Relaxed structures: MgNi on amorphous HfSiO4

The learned potential PET-MAD made the oxide and the electrode by melting and quenching. DFT then relaxed the atoms toward forces of 0.1 eV/Å.

A periodic stack of oxide and electrode (Hf19Mg36Ni35O76Si19), relaxed in r2SCAN:
185
Lattice="10.5 0 0 0 10.5 0 0 0 27.0654" pbc="T T T"
O 7.315 7.763 0.32
O 6.604 2.741 0.373
Si 10.15 2.383 0.709
O 1.927 9.761 0.667
O 5.781 9.952 0.764
Hf 10.326 8.924 1.117
O 4.071 7.237 1.204
O 1.09 2.057 1.308
O 6.081 5.423 1.268
Si 6.995 8.996 1.287
O 0.447 7.091 1.413
O 8.436 9.801 1.392
Hf 5.721 1.36 1.503
O 3.769 1.62 1.933
O 8.972 2.425 1.865
Si 4.642 5.937 1.932
O 9.017 5.281 2.015
O 3.529 4.748 2.101
Hf 7.405 4.119 2.18
Hf 2.032 0.51 2.333
Si 10.068 6.365 2.575
O 0.139 10.308 2.622
O 5.646 3.131 2.845
O 6.696 8.435 2.793
O 6.889 0.91 2.941
O 9.205 7.738 2.981
Hf 8.82 0.678 3.192
Hf 3.774 3.2 3.26
O 2.954 9.57 3.375
O 5.042 6.289 3.465
O 0.444 5.954 3.857
Si 7.893 8.206 3.858
O 2.21 1.776 4.036
O 7.435 4.592 4.148
O 8.301 9.61 4.538
O 9.372 1.536 4.833
Si 4.476 6.528 4.938
Si 3.161 9.175 4.919
O 7.551 7.108 4.969
O 3.108 5.697 5.228
O 4.39 8.122 5.209
O 3.928 2.879 5.404
Si 7.147 5.589 5.362
Si 2.899 1.597 5.539
O 1.839 8.38 5.459
Hf 1.214 6.538 5.586
O 3.494 0.089 5.691
O 5.57 5.697 5.854
O 10.262 4.219 6.172
Hf 10.34 2.21 6.391
Mg 8.286 10.369 6.416
O 1.835 1.844 6.723
O 10.106 6.737 6.745
O 7.864 5.255 6.812
Mg 3.753 4.38 6.885
Si 9.499 5.283 7.148
Ni 9.517 0.961 8.251
O 9.793 4.884 8.673
Mg 6.493 5.838 8.701
Mg 1.789 1.438 8.938
Mg 6.121 8.985 8.9
Mg 1.32 5.187 9.006
Mg 3.128 7.923 8.953
Mg 9.421 8.887 8.97
Ni 3.906 5.49 9.104
Mg 9.026 3.133 9.296
Mg 4.934 2.052 9.952
Ni 3.032 3.626 10.149
Mg 7.503 0.578 10.305
Ni 5.092 7.207 10.329
Ni 10.233 0.681 10.373
Ni 7.623 7.462 10.56
Ni 4.196 9.844 10.579
Ni 5.38 4.762 10.877
Mg 1.537 9.397 11.056
Ni 2.796 1.286 11.373
Mg 0.888 3.215 11.472
Mg 7.91 5.025 11.529
Mg 3.001 5.943 11.534
Mg 10.123 7.054 11.535
Ni 9.051 9.343 11.472
Ni 8.967 2.178 11.554
Ni 6.285 9.039 11.652
Ni 6.721 2.668 11.921
Ni 4.037 8.212 12.286
Ni 6.001 6.714 12.416
Mg 5.155 0.635 12.636
Mg 4.056 3.345 12.593
Mg 0.383 0.8 12.954
Ni 7.933 7.807 12.988
Ni 2.893 10.079 13.084
Mg 7.945 0.215 13.325
Ni 6.226 4.53 13.327
Mg 8.897 3.168 13.722
Ni 9.971 8.834 13.696
Ni 4.19 6.201 13.828
Mg 1.877 7.671 13.852
Ni 6.312 2.311 14.332
Mg 1.677 4.454 14.314
Mg 9.456 6.171 14.289
Mg 5.425 8.688 14.356
Ni 6.584 6.385 14.796
Ni 1.323 10.069 14.838
Mg 3.284 1.352 14.978
Ni 0.598 1.867 15.387
Mg 4.757 4.284 15.389
Ni 7.419 4.283 15.511
Ni 9.513 10.469 15.498
Ni 6.953 0.262 15.592
Ni 9.991 3.981 15.783
Mg 8.089 8.334 15.765
Ni 8.448 2.035 15.877
Ni 0.225 8.257 15.892
Ni 0.829 5.96 16.213
Mg 3.23 6.759 16.234
Ni 8.912 5.943 16.667
Mg 6.187 2.355 17.003
Mg 1.889 3.414 17.156
Mg 0.906 0.022 17.289
Mg 6.588 5.868 17.519
Ni 10.115 2.266 17.594
Ni 8.331 3.746 17.58
Mg 8.324 0.275 17.933
Ni 10.397 4.7 17.985
Mg 0.089 7.253 18.224
O 6.374 6.798 19.272
O 7.337 9.587 19.647
Mg 9.715 3.341 19.935
Si 7.107 8 20.056
O 4.674 0.408 20.417
O 3.092 6.54 20.839
O 8.468 7.485 20.819
O 5.927 4.47 21.051
Hf 5.038 6.305 21.085
O 5.92 8.206 21.214
O 0.515 7.233 21.324
O 9.959 9.647 21.301
Hf 6.364 10.393 21.304
O 2.243 0.127 21.373
Si 3.641 0.887 21.527
O 6.805 1.814 21.534
O 8.544 3.616 21.53
O 3.386 2.47 21.749
Si 9.696 8.096 21.668
Si 6.907 3.438 21.755
O 1.383 4.767 21.8
Si 1.795 6.325 21.786
O 0.247 2.176 22.23
Hf 0.655 0.153 22.461
O 4.434 0.348 22.946
Hf 1.976 3.235 22.878
O 7.376 9.709 22.906
O 4.87 6.208 22.977
Hf 9.025 2.664 23.31
O 9.449 8.125 23.325
O 7 3.525 23.424
O 2.093 6.762 23.352
O 1.267 9.402 23.893
Si 8.021 8.746 24.01
O 9.958 0.822 24.168
O 2.343 1.387 24.174
O 9.985 3.974 24.314
O 2.859 4.194 24.289
Si 3.912 0.879 24.423
O 7.35 7.39 24.496
Hf 3.774 5.895 24.559
Hf 0.938 7.584 24.926
O 4.938 1.946 25.032
O 8.001 1.929 25.089
O 8.19 9.747 25.323
Si 8.941 0.658 25.438
Hf 6.367 3.237 25.441
O 5.309 4.922 25.573
O 4.915 7.511 25.589
O 3.622 10.247 25.587
Si 9.577 4.732 25.729
O 10.183 6.19 25.687
Hf 1.513 10.336 25.688
O 7.932 4.797 25.89
O 2.483 6.789 25.948
Hf 6.626 6.506 26.067
O 10.469 8.98 26.197
Hf 3.524 8.355 26.711
O 9.861 1.028 26.761
O 10.117 3.714 26.878

A periodic stack of oxide and electrode (Hf19Mg36Ni35O76Si19), relaxed in r2SCAN:
185
Lattice="10.5 0 0 0 10.5 0 0 0 26.976" pbc="T T T"
O 1.219 3.939 0.051
O 8.718 0.534 0.185
O 2.315 9.933 0.207
O 4.915 0.253 0.278
O 3.68 4.832 0.325
O 1.561 7.047 0.267
O 3.205 2.19 0.567
Si 2.613 3.717 0.794
O 7.291 8.29 0.835
Hf 5.485 8.89 0.946
Hf 0.954 8.872 1.089
Hf 8.395 6.78 1.402
O 9.659 2.633 1.475
Si 9.411 1.037 1.555
O 6.762 5.669 1.831
O 0.275 0.233 1.907
O 9.453 5.014 1.908
Hf 4.621 1.452 1.953
O 5.535 3.166 1.999
O 2.443 3.862 2.397
O 4.479 7.963 2.373
O 9.791 7.98 2.421
O 5.992 10.472 2.569
Si 6.238 4.437 2.731
O 8.424 0.934 2.843
O 2.124 9.037 2.963
O 3.216 1.099 3.217
Hf 9.415 3.671 3.389
O 7.491 3.788 3.519
Si 3.468 8.3 3.545
Si 7.273 0.026 3.584
Si 1.762 3.724 3.828
O 5.133 4.995 3.815
O 7.846 9.024 3.826
Hf 1.427 0.367 3.87
O 0.773 2.392 3.909
Si 9.408 8.527 3.951
O 0.642 4.886 4.075
O 2.932 7.019 4.407
O 10.333 9.73 4.422
O 4.23 9.211 4.668
O 2.937 3.802 4.923
O 9.435 7.219 4.916
O 6.933 0.769 4.961
Si 4.4 4.468 5.129
O 9.238 4.078 5.512
O 2.168 10.448 5.686
Hf 10.264 5.739 5.848
O 5.293 3.412 5.951
Si 2.974 6.778 6.009
Si 3.519 9.673 6.058
O 4.21 5.7 6.229
Hf 5.924 1.562 6.441
O 1.593 6.169 6.522
O 3.233 8.194 6.843
O 4.548 0.096 6.894
Mg 8.607 3.522 7.359
Mg 5.541 4.356 7.824
Mg 0.626 1.843 8.331
Ni 6.806 2.14 8.559
Mg 8.286 0.128 8.8
Mg 4.457 0.509 8.869
Mg 2.536 4.053 8.884
Mg 7.807 6.682 8.859
Mg 2.588 7.79 9.064
Ni 7.372 4.301 9.6
Ni 9.014 2.481 9.736
Ni 4.837 2.871 9.751
Ni 2.553 1.692 10.028
Mg 10.146 5.137 9.956
Ni 6.507 0.865 10.484
Mg 5.014 5.664 10.513
Ni 3.032 9.792 10.546
Mg 0.61 10.479 10.536
Ni 2.155 5.774 10.673
Mg 5.611 8.906 10.736
Ni 0.606 2.804 10.798
Ni 7.597 5.907 11.322
Ni 3.47 7.603 11.451
Mg 3.172 3.628 11.624
Mg 6.517 3.219 11.706
Mg 8.637 0.984 11.807
Mg 4.392 1.138 11.766
Ni 8.982 3.869 11.852
Mg 0.938 7.569 12.027
Mg 8.493 8.406 12.118
Ni 1.946 1.399 12.355
Ni 0.799 4.559 12.378
Ni 2.848 5.847 12.935
Ni 9.472 6.078 12.856
Ni 10.364 2.27 12.998
Ni 4.949 4.965 13.012
Mg 2.88 9.565 13.033
Ni 0.271 10.185 13.032
Mg 5.218 7.532 13.449
Mg 6.286 0.171 13.66
Ni 8.01 2.455 13.804
Mg 7.337 5.232 13.777
Ni 10.179 8.141 14.169
Mg 2.459 3.664 14.321
Ni 0.866 5.937 14.298
Ni 3.504 1.089 14.378
Ni 2.547 7.554 14.439
Mg 5.38 2.988 14.482
Ni 7.717 7.917 14.546
Ni 1.191 1.365 14.602
Mg 9.098 0.07 14.785
Mg 9.906 3.804 14.947
Ni 4.283 5.778 15.169
Ni 4.356 9.441 15.179
Ni 9.259 6.245 15.35
Mg 1.716 9.712 15.712
Ni 6.745 9.717 15.903
Ni 5.772 7.559 15.999
Ni 0.747 7.462 16.145
Ni 4.985 1.022 16.223
Mg 7.329 1.83 16.351
Ni 4.29 3.907 16.563
Mg 6.99 5.176 16.575
Ni 3.31 7.703 16.591
Mg 2.571 2.008 16.694
Mg 2.008 5.354 16.666
Mg 8.704 8.18 16.846
Mg 4.886 9.401 17.679
Mg 4.586 6.082 17.948
Mg 5.012 2.489 18.437
Mg 1.625 8.12 18.371
O 0.156 0.896 19.9
O 0.864 8.756 20.07
O 10.088 3.576 20.292
O 4.697 2.685 20.486
O 7.579 4.565 20.645
O 9.758 6.216 20.634
Si 0.273 10.076 20.823
Si 0.323 2.249 20.852
O 1.969 2.452 20.909
Si 9.149 4.744 20.99
Si 3.472 2.12 21.439
O 9.397 9.302 21.374
Hf 5.832 4.152 21.49
Hf 0.35 7.459 21.693
O 3.663 0.551 21.759
O 4.602 5.612 21.804
O 2.379 7.942 22.04
O 10.069 1.72 22.194
O 1.147 10.264 22.209
O 9.359 4.615 22.612
O 1.223 5.732 22.554
O 3.804 3.012 22.789
O 6.845 10.436 22.946
Hf 3.208 6.369 22.98
Hf 3.06 9.654 23.011
O 7.193 7.592 23.086
Hf 8.404 9.174 23.079
O 6.593 3.824 23.227
O 1.065 3.288 23.372
Si 0.268 4.652 23.406
O 10.018 7.816 23.54
O 4.513 7.973 23.527
Hf 0.583 1.388 23.903
Si 6.003 7.644 24.187
Si 6.185 0.03 24.413
O 4.567 0.175 24.428
Si 3.473 3.308 24.379
O 9.31 10.481 24.434
O 3.256 4.932 24.5
O 1.99 10.37 24.515
O 2.138 7.218 24.702
O 10.498 5.156 24.919
O 2.417 2.226 24.975
O 5.894 6.217 24.962
O 6.486 9.006 25.048
Hf 6.362 4.248 25.093
O 7.086 1.114 25.258
O 4.811 3.021 25.264
O 9.823 2.16 25.416
Hf 0.198 7.231 25.448
Si 8.688 0.978 25.605
Hf 3.275 0.667 26.061
O 7.873 3.838 26.204
Hf 3.206 6.468 26.293
O 10.248 8.79 26.521
O 4.454 7.887 26.58
O 9.257 6.258 26.683
Hf 9.739 4.189 26.886

A periodic stack of oxide and electrode (Hf19Mg36Ni35O76Si19), relaxed in r2SCAN:
185
Lattice="10.5 0 0 0 10.5 0 0 0 25.4425" pbc="T T T"
O 5.442 9.989 0.097
Hf 1.164 2.795 0.338
O 9.708 2.558 0.548
O 3.177 6.052 0.486
Hf 10.095 6.771 0.641
O 1.003 8.218 0.814
Si 1.967 9.503 0.754
O 7.959 10.157 0.859
O 1.155 0.339 1.371
O 5.376 7.647 1.423
Si 4.968 9.228 1.447
O 8.657 7.574 1.606
O 3.356 9.296 1.617
O 2.14 3.103 2.084
O 7.494 3.556 2.078
O 0.168 5.523 2.112
Hf 4.155 6.302 2.076
O 4.679 4.187 2.351
Hf 8.043 9.178 2.582
O 5.888 9.775 2.675
Si 0.509 0.297 2.922
O 4.284 1.721 3.032
Si 3.455 3.079 2.952
Si 6.238 4.093 2.965
O 9.872 9.671 3.079
O 10.323 1.714 3.288
O 6.353 5.671 3.404
O 3.028 6.964 3.508
Si 10.443 5.586 3.696
O 7.62 0.646 3.791
Hf 8.543 2.371 3.77
O 1.783 10.439 3.822
O 8.857 5.349 4.018
Hf 5.561 0.767 4.195
O 6.362 3.088 4.215
O 0.496 6.987 4.324
O 3.22 3.716 4.437
O 7.723 7.787 4.396
O 0.693 4.389 4.526
Si 7.527 6.18 4.515
O 4.276 9.9 4.736
Si 2.053 7.191 4.794
Si 2.713 10.069 5.095
Si 2.071 4.377 5.397
O 2.209 8.581 5.576
O 8.522 2.609 5.667
O 2.396 5.936 5.793
O 7.141 5.526 5.959
O 2.586 0.79 6.118
Mg 8.381 8.791 6.059
O 5.513 1.544 6.158
Hf 6.62 3.458 6.52
O 2.072 3.616 6.811
Hf 3.614 2.12 7.174
Mg 9.267 1.616 7.253
O 4.806 3.86 7.27
Mg 6.295 0.467 7.769
Mg 7.742 6.176 7.932
Ni 7.864 9.014 8.397
Mg 1.947 4.825 8.452
Mg 5.233 8.371 8.738
Ni 7.548 3.142 8.759
Ni 1.153 1.28 8.94
Mg 10.294 9.561 9.01
Ni 3.597 0.66 9.111
Mg 5.231 4.595 9.149
Ni 8.284 0.847 9.433
Mg 9.99 3.519 9.478
Mg 5.688 1.935 10.147
Mg 9.958 6.588 10.077
Ni 7.455 7.547 10.117
Ni 6.566 9.847 10.239
Ni 7.73 4.964 10.314
Mg 2.618 2.558 10.507
Mg 2.383 7.366 10.547
Ni 1.909 10.179 10.517
Ni 1.365 4.932 10.905
Ni 8.096 2.515 11.004
Mg 10.483 1.264 11.328
Mg 5.428 6.593 11.286
Mg 4.333 10.048 11.303
Ni 3.639 4.727 11.515
Mg 8.563 9.587 11.636
Ni 0.606 8.881 11.974
Ni 6.472 0.792 12.216
Mg 9.695 4.101 12.36
Mg 8.235 6.691 12.363
Mg 6.718 3.904 12.56
Ni 6.204 8.719 12.573
Ni 1.77 3.502 12.777
Mg 4.304 2.452 12.983
Mg 2.186 0.426 13.124
Ni 8.494 1.595 13.071
Mg 0.821 6.462 13.146
Mg 3.592 8.151 13.289
Ni 10.059 10.394 13.582
Ni 0.124 2.202 13.915
Ni 4.987 10.421 13.89
Mg 3.335 5.079 14.131
Mg 6.117 6.432 14.145
Ni 7.442 10.098 14.113
Ni 1.227 8.788 14.329
Ni 6.59 1.798 14.434
Ni 8.474 3.457 14.541
Ni 8.905 5.729 14.685
Mg 9.215 8.306 14.703
Ni 2.315 2.472 14.815
Ni 5.216 8.412 15.32
Ni 1.028 0.541 15.378
Ni 4.45 1.808 15.416
Ni 2.819 7.467 15.528
Ni 3.255 9.939 15.532
Mg 8.95 1.166 15.64
Mg 0.508 4.127 15.596
Mg 6.153 3.862 15.848
Ni 0.481 6.683 15.846
Ni 4.626 6.057 16.235
Ni 3.553 3.868 16.338
Mg 5.957 0.052 16.358
Mg 7.066 6.945 16.69
Mg 1.119 8.98 16.847
Mg 2.749 1.438 17.149
Ni 2.327 5.761 17.07
Mg 4.044 8.109 17.633
Si 10.15 6.71 17.858
O 8.439 6.776 18.102
Mg 4.563 4.954 18.44
O 0.074 8.393 18.485
O 3.152 0.88 19.148
O 5.967 10.383 19.057
O 8.616 10 19.231
O 10.255 5.739 19.26
O 1.42 2.901 19.619
Si 10.115 9.453 19.649
O 0.641 0.236 19.677
O 6.32 5.194 19.741
O 3.986 8.89 19.7
Si 4.431 10.458 19.742
Si 7.199 9.563 19.849
Si 1.755 1.384 19.981
Hf 8.07 6.043 19.987
O 7.058 7.956 20.095
O 3.604 4.763 20.223
Hf 1.486 4.967 20.215
O 1.956 6.954 20.594
O 8.666 4.363 21.085
O 9.999 8.665 21.054
O 4.621 0.602 21.198
O 8.07 1.662 21.343
Hf 5.148 4.754 21.4
O 7 9.925 21.442
Hf 3.525 7.821 21.456
O 2.137 1.378 21.605
Si 8.835 2.942 21.829
O 6.029 3.108 21.793
O 10.402 2.581 21.915
O 0.208 5.722 21.88
O 5.181 6.737 21.891
O 2.135 9.228 22.021
O 7.876 6.576 22.135
Hf 6.319 1.253 22.268
O 2.073 3.985 22.339
Hf 0.733 7.649 22.282
Hf 6.573 8.17 22.386
Si 1.373 2.552 22.533
O 4.685 9.106 22.761
Hf 3.254 0.059 23.081
Hf 9.178 5.48 23.148
O 2.548 6.88 23.11
O 8.517 3.467 23.39
O 4.532 4.511 23.438
O 4.536 1.685 23.569
O 1.468 1.842 23.973
O 10.145 7.144 23.95
O 7.171 0.862 24.053
O 7.254 8.717 24.12
Hf 2.669 5.209 24.192
Si 4.662 3.12 24.375
O 2.458 9.898 24.718
O 0.882 4.587 24.892
Si 7.011 10.068 25.011
O 6.05 3.228 25.168
O 3.27 3.339 25.174
O 8.662 5.314 25.187
Hf 8.059 3.434 25.43

A periodic stack of oxide and electrode (Hf19Mg36Ni35O76Si19), relaxed in r2SCAN:
185
Lattice="10.5 0 0 0 10.5 0 0 0 26.1457" pbc="T T T"
O 3.679 4.066 0.022
O 9.168 2.388 0.18
Si 0.281 2.455 0.246
O 9.516 7.014 0.256
O 0.853 0.926 0.352
Hf 4.647 2.356 0.36
O 3.813 0.341 0.604
O 6.539 2.606 0.776
O 7.079 7.872 0.939
O 1.83 5.666 0.993
Si 8.025 3.108 1.075
O 8.209 4.685 1.063
Hf 0.74 7.305 1.053
O 10.008 9.321 1.13
O 0.771 3.157 1.642
Si 0.619 10.394 1.559
O 1.94 9.36 1.678
O 4.115 5.999 1.961
Hf 8.314 6.432 1.957
Si 3.459 10.039 1.993
O 3.789 2.536 2.113
Hf 2.821 4.228 2.15
O 4.637 9.006 2.22
O 8.47 2.536 2.612
O 10.241 6.548 2.704
O 6.989 0.255 2.954
O 0.38 0.642 2.97
O 3.155 0.286 3.428
O 8.046 8.1 3.451
Hf 6.101 8.965 3.541
Si 7.578 1.56 3.645
Hf 0.014 2.861 3.584
O 7.586 5.469 3.592
Si 4.002 6.353 3.581
O 1.407 4.366 3.696
O 2.475 6.985 3.801
O 3.825 4.771 4.048
O 5.223 7.216 4.129
O 6.63 2.457 4.543
Hf 0.798 6.183 4.536
O 8.892 1.181 4.629
O 0.042 8.604 4.604
O 9.627 4.301 4.72
Si 8.967 8.204 4.789
Si 3.9 0.401 4.925
Hf 0.908 0.037 4.957
O 1.26 2.09 4.967
Si 8.272 5.18 5.002
O 5.217 10.003 4.96
O 4.122 1.919 5.418
O 9.103 6.659 5.404
Hf 2.79 3.633 5.584
O 8.159 9.326 5.664
O 2.672 10.223 5.822
Si 8.645 0.366 6.086
O 1.679 5.321 6.095
O 7.381 4.639 6.248
Hf 6.018 2.903 6.406
O 10.207 0.21 6.509
O 4.495 4.141 6.583
O 7.563 1.153 6.948
Mg 1.599 6.085 7.941
Mg 2.755 9.904 7.866
Mg 7.313 5.504 8.224
Mg 4.181 4.539 8.536
Mg 1.18 1.995 8.583
Mg 4.55 7.669 8.812
Mg 7.56 0.759 8.974
Mg 4.173 1.545 9.385
Ni 2.18 8.125 9.375
Mg 10.314 9.035 9.486
Ni 1.781 4.177 9.744
Mg 7.322 8.074 9.857
Mg 9.754 3.952 9.996
Ni 0.418 6.361 10.091
Mg 6.671 3.393 10.191
Ni 2.993 6.084 10.25
Ni 1.751 0.033 10.259
Ni 5.56 5.953 10.341
Ni 3.857 9.726 10.278
Ni 9.884 1.178 10.362
Ni 7.974 5.712 10.694
Ni 8.463 9.972 11.071
Mg 3.91 3.855 11.323
Ni 4.021 7.785 11.532
Ni 1.454 8.074 11.484
Mg 1.443 2.308 11.57
Ni 3.746 1.283 11.94
Mg 5.848 10.146 11.899
Mg 9.582 7.416 12.092
Ni 6.255 4.784 12.234
Mg 1.328 5.341 12.199
Mg 0.299 10.283 12.432
Ni 2.822 9.714 12.546
Mg 8.343 1.554 12.583
Mg 6.555 7.301 12.608
Mg 8.632 4.654 12.962
Mg 4.157 5.837 13.32
Ni 8.474 9.372 13.319
Mg 5.452 2.678 13.523
Ni 2.184 7.482 13.565
Ni 2.891 3.34 13.711
Ni 4.343 8.445 13.848
Ni 2.182 1.122 13.903
Ni 4.524 0.257 14.039
Mg 0.312 3.126 14.287
Ni 10.349 6.04 14.377
Ni 6.509 9.326 14.404
Ni 6.497 4.95 14.521
Ni 1.979 5.264 14.673
Mg 0.328 8.568 14.756
Ni 7.987 2.746 14.85
Ni 5.676 7.088 15.13
Mg 8.173 7.328 15.132
Ni 2.62 9.622 15.147
Mg 9.13 0.473 15.345
Ni 6.408 1.012 15.312
Ni 4.196 4.559 15.519
Ni 8.652 4.794 15.605
Mg 3.777 1.66 15.966
Mg 3.189 7.042 15.991
Ni 1.118 1.139 16.05
Ni 6.023 3.233 16.093
Ni 2.064 3.473 16.225
Mg 4.966 9.395 16.361
Ni 9.88 2.823 16.512
Mg 0.335 5.253 16.77
Mg 6.46 5.577 16.979
Mg 1.532 9.62 17.441
Mg 7.618 2.054 17.517
Mg 4.09 3.828 17.885
Mg 1.131 2.602 18.428
O 0.201 8.72 18.942
O 8.265 9.967 19.49
O 6.774 1.57 19.554
O 4.744 3.352 19.715
Si 9.753 9.65 19.974
O 0.658 6.178 20.125
O 1.813 3.426 20.266
Si 0.7 7.754 20.261
Si 7.084 0.171 20.378
Si 6.125 2.842 20.399
O 5.742 9.747 20.442
O 0.119 0.274 20.682
O 7.294 3.905 20.693
O 1.882 8.559 20.939
O 9.766 8.311 21.074
O 3.021 0.922 21.335
Hf 3.439 2.825 21.306
O 3.325 5.219 21.522
Hf 1.24 4.915 21.596
O 4.591 7.576 21.686
Si 5.64 8.806 21.784
O 7.605 0.497 21.862
O 5.513 2.364 21.859
O 7.105 8.168 21.916
Hf 1.619 10.329 22.01
Si 4.333 6.133 22.385
O 10.463 3.69 22.574
Hf 7.379 4.39 22.612
O 5.671 5.356 22.776
O 8.728 5.768 22.808
Hf 8.722 7.672 22.846
O 1.082 6.642 22.904
O 2.384 3.353 22.968
O 5.287 9.798 23.051
O 0.83 1.163 23.291
Si 0.933 2.75 23.487
O 2.525 9.029 23.515
Hf 6.726 1.095 23.586
O 7.468 2.882 23.829
O 3.517 6.502 23.811
Si 2.11 7.463 23.82
O 9.771 8.778 24.134
O 7.347 7.756 24.601
O 4.931 1.343 24.667
Hf 4.114 10.008 24.742
O 7.641 0.052 25.003
O 0.854 3.143 25.073
O 1.946 7.456 25.448
O 4.77 8.239 25.616
Si 6.208 7.426 25.736
Hf 8.653 9.018 25.689
O 5.679 5.924 25.79
Hf 3.666 6.099 26.032

A periodic stack of oxide and electrode (Hf19Mg36Ni35O76Si19), relaxed in r2SCAN:
185
Lattice="10.5 0 0 0 10.5 0 0 0 27.8471" pbc="T T T"
O 5.583 2.428 0.072
O 6.859 4.701 0.225
O 1.439 9.56 0.297
O 10.101 2.639 0.394
O 4.38 8.037 0.504
Si 5.846 3.731 0.972
O 4.34 4.433 1.128
O 9.47 10.344 1.345
O 9.306 5.507 1.56
O 7.542 7.298 1.575
O 2.918 6.226 1.928
Hf 7.803 9.204 1.945
Si 1.666 9.505 1.927
Hf 10.066 1.696 2.085
Hf 0.717 5.902 2.144
Si 4.612 8.635 2.066
O 5.899 9.633 2.08
O 1.801 4.019 2.265
O 3.225 9.427 2.318
Si 3.254 4.686 2.392
O 0.835 8.19 2.437
O 6.331 3.452 2.477
O 1.189 0.464 2.603
O 8.23 1.717 2.778
O 4.883 7.485 3.154
Hf 8.316 6.263 3.311
Si 7.429 2.901 3.552
O 8.703 8.42 3.617
O 3.967 4.425 3.802
O 0.13 2.475 3.929
O 8.404 4.164 3.971
O 1.291 6.19 4.208
Hf 0.111 7.801 4.394
O 3.491 1.509 4.463
Hf 1.591 1.237 4.574
Hf 0.064 4.544 4.654
O 1.488 9.554 4.723
O 6.663 2.234 4.808
O 6.83 6.577 5.012
Hf 5.033 7.323 5.111
O 4.565 9.348 5.205
O 9.443 6.238 5.316
O 1.901 3.855 5.436
Si 3.404 4.487 5.366
Hf 4.963 1.773 5.669
O 3.716 6.015 5.796
O 4.362 3.502 6.262
Si 1.392 9.6 6.365
O 1.149 0.7 6.5
Mg 7.952 6.395 6.612
O 0.292 8.427 6.566
Si 4.39 9.481 6.804
O 4.793 0.492 7.244
O 2.766 9.198 7.214
O 5.227 8.172 7.276
Mg 10.497 7.265 8.139
Mg 1.525 4.053 8.983
Mg 5.868 7.939 9.139
Mg 2.492 8.453 9.238
Mg 0.545 0.554 9.774
Mg 8.576 9.085 9.767
Mg 3.967 0.723 10.026
Ni 1.221 6.327 10.097
Mg 9.156 5.844 10.322
Mg 3.825 5.99 10.311
Ni 2.045 2.297 10.843
Ni 0.274 8.389 10.78
Ni 4.263 8.849 10.96
Ni 2.143 9.959 11.334
Mg 10.261 3.27 11.533
Ni 2.025 4.624 11.456
Ni 2.457 7.529 11.861
Mg 6.396 5.858 11.954
Mg 6.4 9.731 12.078
Mg 4.006 3.106 12.214
Mg 9.307 0.18 12.345
Mg 7.419 2.76 12.413
Ni 0.429 6.247 12.392
Mg 8.76 7.633 12.549
Ni 3.789 5.504 12.836
Ni 4.713 7.66 12.853
Mg 1.456 1.289 13.11
Ni 8.975 4.883 13.143
Mg 0.764 8.794 13.349
Mg 3.611 9.832 13.511
Ni 5.839 4.267 13.764
Ni 9.473 2.36 13.948
Mg 1.218 4.209 13.906
Mg 5.394 1.751 14.339
Ni 7.824 0.528 14.47
Mg 2.385 6.79 14.534
Ni 10.154 6.647 14.643
Ni 10.178 0.121 14.823
Mg 7.507 6.21 14.829
Ni 4.939 6.339 14.752
Ni 8.849 8.736 14.805
Ni 3.783 4.213 14.851
Ni 7.457 3.021 15.036
Mg 6.1 8.907 14.961
Ni 2.974 2.024 15.086
Ni 1.962 10.346 15.351
Ni 0.703 2.158 15.454
Mg 9.565 4.335 15.885
Ni 0.585 8.534 15.929
Ni 4.219 0.251 16.079
Ni 5.826 4.657 16.132
Ni 6.526 0.96 16.378
Ni 2.042 3.864 16.409
Ni 3.685 5.69 16.73
Ni 9.087 7.314 16.736
Mg 9.102 1.478 16.763
Ni 5.741 7.045 16.897
Mg 3.317 8.418 16.875
Ni 7.977 9.523 16.862
Mg 4.505 2.714 17.076
Mg 1.008 6.229 17.154
Ni 7.618 5.569 17.331
Ni 7.087 3.112 17.394
Ni 5.705 9.44 17.402
Mg 1.871 1.201 17.45
Mg 10.184 9.279 18.238
Mg 5.492 5.174 18.72
Mg 7.414 7.772 18.73
Mg 7.012 0.834 18.755
Mg 8.754 4.097 18.933
O 10.177 9.228 20.389
O 8.042 7.345 20.699
O 5.481 5.419 20.835
O 8.576 4.543 20.882
Si 9.402 8.075 21.27
O 1.79 1.093 21.385
Hf 0.008 0.388 21.714
O 3.627 3.015 21.675
O 9.5 2.097 21.842
O 10.427 6.947 21.778
Hf 7.184 5.774 21.889
Si 9.25 3.659 22.082
Hf 3.959 4.87 22.093
O 2.271 5.807 22.093
Si 2.997 1.654 22.32
O 8.938 9.107 22.497
O 4.149 0.563 22.586
O 0.074 4.418 22.584
Si 0.767 5.907 22.712
O 6.328 9.142 23.01
O 7.945 3.958 23.113
O 5.457 5.589 23.396
O 7.821 6.948 23.353
O 6.819 1.619 23.524
Si 7.733 8.553 23.498
O 0.526 10.46 23.5
O 2.427 2.044 23.812
Hf 5.499 0.209 23.937
O 3.657 4.224 24.22
O 0.782 6.338 24.242
Si 7.356 2.914 24.313
Si 5.078 4.899 24.862
Si 2.636 3.126 24.984
O 7.939 9.135 25.009
Si 0.973 10.212 25.023
O 6.218 3.784 25.072
O 2.576 10.131 25.244
O 8.57 2.605 25.296
O 1.197 3.683 25.367
O 5.168 1.231 25.582
O 0.353 8.792 25.572
O 5.447 9.185 25.86
O 0.166 0.706 26.077
O 4.617 5.596 26.201
Hf 0.653 6.748 26.188
Si 6.978 8.721 26.302
O 3.355 2.785 26.392
Hf 10.084 3.218 26.387
O 2.605 7.542 26.442
O 9.577 5.158 26.477
O 7.056 7.154 26.535
Hf 3.574 9.331 26.776
Si 4.499 1.742 26.943
Hf 9.971 9.635 27.327
O 9.804 7.618 27.491
O 7.765 9.504 27.525
O 3.823 0.524 27.739
O 1.523 5.649 27.673
Hf 3.445 6.225 27.75
Hf 8.232 6.088 27.778
